Relaxed point defects in SbAs3Ga4 (Pmn21)

Each is one defect in a periodic cell, named by the atoms that it adds and removes. Nearby atoms may have rearranged, and its site needn't be the most stable one. Unless it was free, the lattice is the bulk crystal's, which may come from another functional.

One As vacancy (As17Ga24Sb6, charge -3), loosely relaxed in r2SCAN+rVV10:
47
Lattice="0 7.0256 -6.6996 8.1178 0 -6.6996 -8.1178 -7.0256 -6.6996" pbc="T T T"
Ga 0.185 -1.046 -17.487
Ga 0.312 1.288 -16.746
Ga 0.113 -5.728 -14.319
Ga -2.032 -2.354 -14.316
Ga 0.136 1.395 -14.323
Ga 6.027 4.606 -14.322
Ga -4.087 1.148 -14.182
Ga 4.03 1.107 -14.24
As -1.96 -4.63 -13.453
As -3.996 -1.202 -13.403
Sb 0.077 -1.096 -13.402
As -2.022 2.33 -13.405
As 2.122 2.438 -13.311
Ga -1.589 -4.519 -10.977
Ga 6.207 2.414 -10.971
Ga 4.17 5.786 -10.952
Ga 3.936 -1.325 -10.928
Ga -4.051 -1.152 -10.894
Ga -2.155 2.391 -10.929
Ga 1.943 2.484 -10.889
Ga 0.1 -1.049 -10.725
Sb -4.548 1.354 -10.155
Sb -3.817 -5.793 -10.111
As 1.958 -2.518 -10.084
As -6.014 -2.425 -10.086
As -1.979 -2.218 -10.08
Sb 4.073 1.18 -10.065
As -0.064 1.331 -10.068
As 6.222 4.72 -10.099
As 2.101 4.773 -10.043
Ga 2.165 -2.349 -7.655
Ga -5.99 -2.528 -7.591
Ga -2.117 -2.412 -7.602
Ga 0.024 1.303 -7.612
Ga 2.185 4.646 -7.581
Ga 4.152 1.162 -7.443
As -4.076 -1.23 -6.714
Sb 0.018 -1.159 -6.715
As 4.112 -1.181 -6.721
As -2.05 2.324 -6.745
As 2.09 2.345 -6.743
Sb 0.027 5.835 -6.737
As -6.053 -4.736 -6.534
Ga 2.074 2.341 -4.273
Ga 0.013 -1.123 -4.089
As -2.053 -2.31 -3.385
As 0.062 1.233 -3.401

One As vacancy (As17Ga24Sb6, charge +1), loosely relaxed in r2SCAN+rVV10:
47
Lattice="0 7.0256 -6.6996 8.1178 0 -6.6996 -8.1178 -7.0256 -6.6996" pbc="T T T"
Ga 0.032 -1.319 -17.42
Ga 0.178 1.31 -14.919
Ga 6.006 4.598 -14.269
Ga 0.057 -5.733 -14.25
Ga 2.097 -2.459 -14.164
Ga -2.093 -2.366 -14.237
Ga 4.09 1.121 -14.118
Ga -4.066 1.137 -13.997
As -1.914 2.277 -13.575
Sb 0.021 -1.032 -13.523
As 2.03 2.343 -13.483
As -2.029 -4.668 -13.412
As -4.068 -1.233 -13.366
Ga -1.904 2.411 -11.067
Ga -2.251 -4.396 -11.016
Ga 1.906 2.398 -10.99
Ga -4.081 -1.256 -10.903
Ga 4.082 -1.34 -10.946
Ga 0.052 -1.027 -10.852
Ga 6.176 2.366 -10.922
Ga 4.058 5.718 -10.949
Ga 1.702 -4.719 -10.627
Sb 4.028 1.149 -10.057
Sb -4.086 1.232 -10.06
As 2.026 4.675 -10.059
Sb -4.08 -5.902 -9.957
As 1.987 -2.327 -10.046
As -1.967 -2.214 -10.047
As -0.018 1.263 -10.035
As 6.07 4.654 -9.998
As -6.042 -2.408 -9.949
Ga -2.102 -2.419 -7.569
Ga 2.126 -2.378 -7.583
Ga 0.005 1.286 -7.571
Ga 2.136 4.613 -7.582
Ga 4.05 1.124 -7.427
As -4.052 -1.243 -6.697
Sb 0.002 -1.154 -6.683
As 4.075 -1.213 -6.703
As -2.024 2.337 -6.676
As 2.04 2.346 -6.694
Sb 0.007 5.866 -6.659
As -6.126 -4.708 -6.474
Ga 1.935 2.374 -4.249
Ga 0.008 -1.119 -4.061
As -1.992 -2.365 -3.357
As 0.011 1.224 -3.309

One As vacancy (As17Ga24Sb6, charge -1), loosely relaxed in r2SCAN+rVV10:
47
Lattice="0 7.0256 -6.6996 8.1178 0 -6.6996 -8.1178 -7.0256 -6.6996" pbc="T T T"
Ga -0.001 -1.117 -17.494
As 0.129 1.268 -16.896
Ga 0.053 1.294 -14.397
Ga 1.765 -2.912 -14.299
Ga 6.036 4.718 -14.281
Ga 0.277 -5.224 -14.248
Ga -2.202 -2.347 -14.221
Ga 4.022 1.01 -14.067
Ga -4.369 1.329 -13.621
As -2.061 -4.643 -13.362
Sb -0.015 -1.152 -13.442
As -2.033 2.297 -13.402
As 2.041 2.336 -13.395
As -4.14 -1.169 -13.332
Ga 2.213 -4.799 -11.369
Ga 4.07 -1.339 -11.011
Ga -1.963 -4.652 -10.875
Ga -4.041 -1.347 -10.87
Ga -1.862 2.374 -10.931
Ga 1.972 2.4 -10.923
Ga 6.216 2.44 -10.942
Ga 4.028 5.813 -10.859
Ga 0.063 -1.167 -10.807
As 2.081 -2.5 -10.188
Sb 4.107 1.141 -10.1
As -6.131 -2.396 -10.049
As -1.961 -2.357 -10.033
Sb -3.967 1.115 -9.975
As 0.068 1.186 -10.042
As 2.021 4.679 -10.026
As 6.08 4.723 -10.027
Sb -4.128 -5.799 -9.797
Ga 2.14 -2.445 -7.66
Ga -2.158 -2.443 -7.554
Ga -0.003 1.285 -7.583
Ga 4.083 1.139 -7.464
Ga 2.068 4.666 -7.543
As -4.27 -1.469 -6.766
Sb -0.006 -1.181 -6.72
As 4.033 -1.19 -6.684
As -2.043 2.375 -6.707
As 2.04 2.354 -6.744
Sb 0.046 6.124 -6.738
Ga 1.952 2.376 -4.297
Ga 0.018 -1.111 -4.06
As -1.994 -2.342 -3.366
As 0.016 1.252 -3.328

One Sb vacancy (As18Ga24Sb5, charge +3), relaxed in r2SCAN+rVV10:
47
Lattice="0 7.0256 -6.6996 8.1178 0 -6.6996 -8.1178 -7.0256 -6.6996" pbc="T T T"
Ga -0.018 -1.113 -17.418
As -0.013 1.255 -16.755
Ga -2.443 -2.644 -14.437
Ga -0.003 1.735 -14.399
Ga 0.012 -5.783 -14.341
Ga 6.022 4.605 -14.279
Ga -4.052 1.079 -14.182
Ga 4.085 1.129 -14.165
As -1.995 -4.739 -13.381
As -4.038 -1.226 -13.373
As -2.092 2.339 -13.372
As 2.077 2.318 -13.358
Ga 6.173 2.382 -10.963
Ga 4.023 5.752 -10.964
Ga -1.967 -4.616 -10.932
Ga 1.934 -4.622 -10.945
Ga -4.074 -1.26 -10.925
Ga 4.09 -1.269 -10.891
Ga -1.968 2.434 -10.915
Ga 1.967 2.439 -10.901
Ga 0.014 -1.097 -10.305
Sb -4.079 -5.846 -10.084
As 2.066 -2.361 -10.063
As -6.109 -2.35 -10.076
As -2.047 -2.337 -10.063
Sb -4.072 1.188 -10.071
As 0 1.285 -10.082
As 6.077 4.675 -10.091
Sb 4.068 1.184 -10.044
As 2.017 4.71 -10.042
Ga -5.653 -2.631 -7.725
Ga -2.14 -2.397 -7.577
Ga 2.126 -2.424 -7.572
Ga 0.003 1.286 -7.59
Ga 2.12 4.6 -7.588
Ga 4.049 1.101 -7.422
As -6.092 -4.745 -6.693
As -4.091 -1.18 -6.658
Sb -0.01 -1.172 -6.694
As 4.067 -1.236 -6.714
As -2.036 2.334 -6.716
As 2.04 2.336 -6.715
Sb 0.012 5.856 -6.659
Ga 1.91 2.387 -4.267
Ga -0.003 -1.115 -4.059
As -0.008 1.227 -3.374
As -1.998 -2.33 -3.337

One Sb vacancy (As18Ga24Sb5, charge -3), relaxed in r2SCAN+rVV10:
47
Lattice="0 7.0256 -6.6996 8.1178 0 -6.6996 -8.1178 -7.0256 -6.6996" pbc="T T T"
Ga 0.049 -1.127 -17.547
As -0.012 1.144 -16.605
Ga 5.985 4.577 -14.292
Ga -0.035 -5.762 -14.23
Ga -1.317 -1.964 -14.248
Ga 3.952 1.037 -14.079
Ga 1.428 -2.343 -13.983
Ga -0.331 0.628 -13.989
Ga -4.118 1.101 -14.031
As -1.946 -4.475 -13.379
As -3.824 -1.257 -13.419
As 1.834 2.158 -13.423
As -2.092 2.345 -13.412
Ga 0.139 -1.026 -11.426
Ga 4.037 -1.311 -10.971
Ga 1.94 2.434 -10.969
Ga 1.904 -4.664 -10.855
Ga -1.869 -4.603 -10.887
Ga -4.041 -1.326 -10.946
Ga -1.928 2.428 -10.944
Ga 6.193 2.436 -10.927
Ga 4.141 5.789 -10.946
As -1.887 -2.259 -10.158
As 1.974 -2.319 -10.08
As 0.028 1.232 -10.088
Sb 4.066 1.184 -10.059
As 2.088 4.723 -10.082
Sb -4.044 -5.8 -10.017
Sb -4.032 1.16 -10.025
As 6.16 4.719 -10.036
As -6.1 -2.306 -9.94
Ga -2.217 -2.398 -7.674
Ga 2.041 -2.502 -7.62
Ga 0.001 1.301 -7.633
Ga 2.282 4.644 -7.608
Ga 4.14 1.204 -7.408
Sb 0.04 5.801 -6.762
As -4.312 -1.333 -6.741
Sb -0.067 -1.163 -6.711
As 4.035 -1.228 -6.72
As -2.1 2.287 -6.703
As 2.047 2.364 -6.698
As -6.144 -4.72 -6.638
Ga 1.947 2.481 -4.205
Ga 0.029 -1.094 -4.073
As -2.009 -2.309 -3.364
As 0.016 1.25 -3.327

One Sb vacancy (As18Ga24Sb5, charge +1), relaxed in r2SCAN+rVV10:
47
Lattice="0 7.0256 -6.6996 8.1178 0 -6.6996 -8.1178 -7.0256 -6.6996" pbc="T T T"
Ga -0.071 -1.104 -17.554
As -0.036 1.173 -16.697
Ga -0.049 -5.721 -14.311
Ga 6.003 4.625 -14.295
Ga -1.778 -2.01 -14.204
Ga -0.195 0.785 -14.213
Ga -4.1 1.123 -14.102
Ga 4.024 1.154 -14.103
As -1.953 -4.469 -13.414
As -4.004 -1.22 -13.404
As 1.874 2.172 -13.441
As -2.043 2.284 -13.426
Ga -1.93 -4.657 -10.957
Ga -4.094 -1.239 -10.957
Ga -1.988 2.421 -10.983
Ga 1.953 2.391 -10.993
Ga 1.896 -4.669 -10.89
Ga 4.071 -1.28 -10.918
Ga 6.175 2.432 -10.912
Ga 4.071 5.757 -10.946
Ga -0.026 -1.104 -10.385
Sb -4.077 -5.836 -10.052
As -2.068 -2.355 -10.086
As 2.034 -2.369 -10.069
As -6.142 -2.312 -10.093
Sb 4.06 1.184 -10.053
As -0.021 1.279 -10.075
As 2.034 4.675 -10.102
Sb -4.06 1.193 -10.032
As 6.109 4.714 -10.003
Ga -5.741 -2.57 -7.714
Ga 2.091 -2.486 -7.573
Ga -2.104 -2.449 -7.612
Ga -0.011 1.296 -7.575
Ga 2.182 4.618 -7.648
Ga 4.104 1.213 -7.421
Sb 0.032 5.867 -6.763
As -6.148 -4.71 -6.661
As -4.047 -1.201 -6.685
Sb -0.014 -1.176 -6.698
As 4.054 -1.198 -6.716
As -2.06 2.364 -6.685
As 2.037 2.367 -6.715
Ga 1.927 2.411 -4.25
Ga -0.002 -1.115 -4.062
As -2.011 -2.344 -3.363
As -0.004 1.238 -3.366

One Sb vacancy (As18Ga24Sb5, charge -1), relaxed in r2SCAN+rVV10:
47
Lattice="0 7.0256 -6.6996 8.1178 0 -6.6996 -8.1178 -7.0256 -6.6996" pbc="T T T"
Ga 0.017 -1.148 -17.545
As -0.044 1.158 -16.734
Ga -0.36 0.69 -14.286
Ga 6.007 4.604 -14.281
Ga -0.066 -5.69 -14.248
Ga -1.79 -1.814 -14.223
Ga 4.023 1.093 -14.074
Ga -4.177 1.196 -14.06
Ga 1.748 -2.167 -13.721
As 1.838 2.108 -13.473
As -1.983 -4.398 -13.428
As -2.072 2.317 -13.445
As -4.073 -1.163 -13.348
Ga 0.281 -1.277 -11.303
Ga -1.943 -4.616 -10.958
Ga -1.883 2.368 -10.98
Ga 1.944 2.359 -11.023
Ga 4.102 5.767 -10.956
Ga -4.1 -1.309 -10.851
Ga 4.151 -1.331 -10.923
Ga 6.191 2.416 -10.913
Ga 1.948 -4.699 -10.846
As -1.906 -2.29 -10.213
As 0.055 1.081 -10.201
Sb 4.073 1.166 -10.061
As 2.07 4.653 -10.115
Sb -4.087 -5.818 -10.032
As 2.108 -2.397 -10.023
Sb -3.995 1.164 -10.017
As 6.127 4.721 -10.028
As -6.183 -2.276 -9.786
Ga -2.095 -2.434 -7.72
Ga 0.016 1.238 -7.666
Ga 2.075 -2.519 -7.564
Ga 2.181 4.628 -7.65
Ga 4.099 1.245 -7.416
Sb 0.024 5.866 -6.76
As -4.071 -1.267 -6.698
Sb -0.023 -1.19 -6.704
As 4.054 -1.202 -6.723
As -2.039 2.321 -6.708
As 2.01 2.386 -6.679
As -6.196 -4.62 -6.616
Ga 0.043 -1.122 -4.065
Ga 1.904 2.498 -4.142
As -1.934 -2.381 -3.347
As 0.002 1.226 -3.323

One Ga vacancy (As18Ga23Sb6, charge -3), loosely relaxed in r2SCAN+rVV10:
47
Lattice="0 7.0256 -6.6996 8.1178 0 -6.6996 -8.1178 -7.0256 -6.6996" pbc="T T T"
Ga -0.014 -1.029 -17.4
As 0.249 1.323 -16.814
Ga -0.018 1.257 -14.376
Ga 0.108 -5.723 -14.279
Ga 4.026 1.102 -14.262
Ga 6.024 4.609 -14.311
Ga -2.091 -2.429 -14.242
Ga -4.126 1.144 -14.137
As -1.997 -4.713 -13.374
As -4.036 -1.22 -13.383
Sb 0.038 -1.178 -13.377
As -2.048 2.31 -13.399
As 2.022 2.349 -13.394
Ga 6.163 2.409 -10.95
Ga -1.82 -4.656 -10.869
Ga 3.957 -1.316 -10.908
Ga -4.049 -1.149 -10.878
Ga -2.07 2.343 -10.893
Ga 1.908 2.423 -10.942
Ga 4.065 5.748 -10.932
Ga 0.112 -1.146 -10.702
Sb -4.406 1.376 -10.183
Sb -4.031 -5.837 -10.073
As 2.026 -2.565 -10.095
As -6.089 -2.329 -10.066
As -1.997 -2.308 -10.056
As -0.033 1.248 -10.052
Sb 4.042 1.176 -10.051
As 2.02 4.707 -10.036
As 6.099 4.684 -10.033
Ga 2.134 -2.406 -7.667
Ga -5.982 -2.538 -7.583
Ga -2.135 -2.433 -7.582
Ga -0.008 1.283 -7.593
Ga 2.139 4.626 -7.557
Ga 4.102 1.113 -7.415
As -4.08 -1.223 -6.707
Sb 0.005 -1.179 -6.709
As 4.07 -1.237 -6.702
As -2.074 2.328 -6.725
As 2.05 2.332 -6.716
Sb -0.002 5.858 -6.675
As -6.067 -4.723 -6.502
Ga 1.952 2.418 -4.248
Ga -0.012 -1.114 -4.079
As -2.035 -2.33 -3.382
As 0.002 1.239 -3.365

One interstitial Ga atom (As18Ga25Sb6, charge +1), relaxed in r2SCAN+rVV10:
49
Lattice="0 7.0256 -6.6996 8.1178 0 -6.6996 -8.1178 -7.0256 -6.6996" pbc="T T T"
Ga -0.108 -1.156 -17.455
As 0.013 1.24 -16.761
Ga -0.025 -5.762 -14.296
Ga -2.078 -2.468 -14.285
Ga 0.021 1.279 -14.289
Ga 5.908 4.554 -14.344
Ga -3.997 1.127 -14.152
Ga 4.052 1.098 -14.091
As -2.056 -4.716 -13.392
As -4.019 -1.243 -13.393
Sb 0.005 -1.169 -13.404
As -2.011 2.347 -13.405
As 2.039 2.342 -13.401
Ga -6.05 0.027 -12.023
Ga 4.063 -1.255 -10.96
Ga -1.916 2.44 -10.955
Ga -1.94 -4.636 -10.941
Ga 1.947 -4.487 -10.892
Ga -3.922 -1.313 -10.878
Ga 1.93 2.416 -10.938
Ga 6.168 2.403 -10.95
Ga 4.029 5.733 -10.936
Ga 0.016 -1.077 -10.779
Sb -4.06 -5.853 -10.066
As -6.084 -2.307 -10.078
Sb 4.054 1.188 -10.056
As -1.926 -2.38 -10.024
As 2.037 -2.24 -10.022
Sb -4.022 1.22 -10.026
As -0.003 1.252 -10.044
As 2.009 4.694 -10.046
As 6.044 4.653 -10.034
Ga -5.991 -2.371 -7.627
Ga -2.092 -2.413 -7.568
Ga 2.111 -2.409 -7.566
Ga 0.004 1.281 -7.589
Ga 2.13 4.582 -7.588
Ga 4.049 1.095 -7.427
As -6.074 -4.677 -6.72
As -4.056 -1.243 -6.716
Sb 0.003 -1.159 -6.684
As 4.044 -1.234 -6.693
As -2.051 2.32 -6.711
As 2.04 2.323 -6.696
Sb -0.082 5.781 -6.731
Ga 1.936 2.414 -4.244
Ga 0.006 -1.094 -4.056
As -2.021 -2.317 -3.384
As 0.001 1.252 -3.352
